Relaxed surfaces of RbReF6 (R-3)

Miller indices refer to the conventional cell with roughly a = 7.6 Å, c = 7.6 Å. A slab's termination, or an adsorbate's site, needn't be the most stable one. Unless it was free, the lattice is the bulk crystal's, which may come from another functional.

A (11-20) slab with H added as an adsorbate (12 F, 1 H, 2 Rb and 2 Re atoms, net moment 5 μB), relaxed in r2SCAN with the first 8 atoms held:
17
Lattice="4.9677 0 0 -1.2066 6.6875 0 0 0 22.6758" pbc="T T F"
F 0.982 2.594 6.635
F 3.339 3.858 7.046
F 1.153 5.133 7.736
Re 1.867 3.369 8.075
Rb 0.014 0.007 8.293
F 2.596 1.608 8.423
F 0.414 2.914 9.19
F 2.726 4.113 9.583
F 0.15 5.961 10.785
F 3.89 0.44 10.929
Rb 4.357 3.297 11.795
F 1.83 1.747 12.091
Re 1.31 6.616 12.144
F 1.975 4.812 12.407
H 4.926 0.021 13.497
F -0.22 6.161 13.461
F 3.922 0.527 13.565

A (11-20) slab with H added as an adsorbate (12 F, 1 H, 2 Rb and 2 Re atoms, net moment 5 μB), relaxed in r2SCAN with the first 8 atoms held:
17
Lattice="4.9677 0 0 -1.2066 6.6875 0 0 0 22.6758" pbc="T T F"
F 0.982 2.594 6.635
F 3.339 3.858 7.046
F 1.153 5.133 7.736
Re 1.867 3.369 8.075
Rb 0.014 0.007 8.293
F 2.596 1.608 8.423
F 0.414 2.914 9.19
F 2.726 4.113 9.583
F 0.393 5.994 10.684
F 4.018 0.955 10.916
H 0.034 1.335 11.245
F 1.081 1.816 11.547
Re 2.401 0.355 12.129
Rb -0.67 3.925 12.228
F 2.197 5.504 12.641
F -0.226 6.502 13.251
F 3.172 1.606 13.374

A (11-20) slab (12 F, 2 Rb and 2 Re atoms, net moment 4 μB), relaxed in r2SCAN with the first 8 atoms held:
16
Lattice="4.9677 0 0 -1.2066 6.6875 0 0 0 22.6758" pbc="T T F"
F 0.982 2.594 6.635
F 3.339 3.858 7.046
F 1.153 5.133 7.736
Re 1.867 3.369 8.075
Rb 0.014 0.007 8.293
F 2.596 1.608 8.423
F 0.414 2.914 9.19
F 2.726 4.113 9.583
F 0.398 5.86 10.562
F 3.923 0.35 10.974
F 1.742 1.666 11.745
Rb 4.308 3.26 11.871
Re 1.254 6.584 12.08
F 1.951 4.811 12.414
F -0.229 6.101 13.098
F 3.349 0.649 13.53

A (11-20) slab (12 F, 2 Rb and 2 Re atoms, net moment 4 μB), relaxed in HSE06+D4 with the first 8 atoms held:
16
Lattice="4.9677 0 0 -1.2066 6.6875 0 0 0 22.6758" pbc="T T F"
F 0.982 2.594 6.635
F 3.339 3.858 7.046
F 1.153 5.133 7.736
Re 1.867 3.369 8.075
Rb 0.014 0.007 8.293
F 2.596 1.608 8.423
F 0.414 2.914 9.19
F 2.726 4.113 9.583
F 0.344 5.847 10.656
F 3.847 0.371 10.984
F 1.684 1.672 11.77
Rb 4.277 3.293 11.923
Re 1.222 6.617 12.127
F 1.949 4.87 12.478
F -0.219 6.136 13.185
F 3.33 0.733 13.529
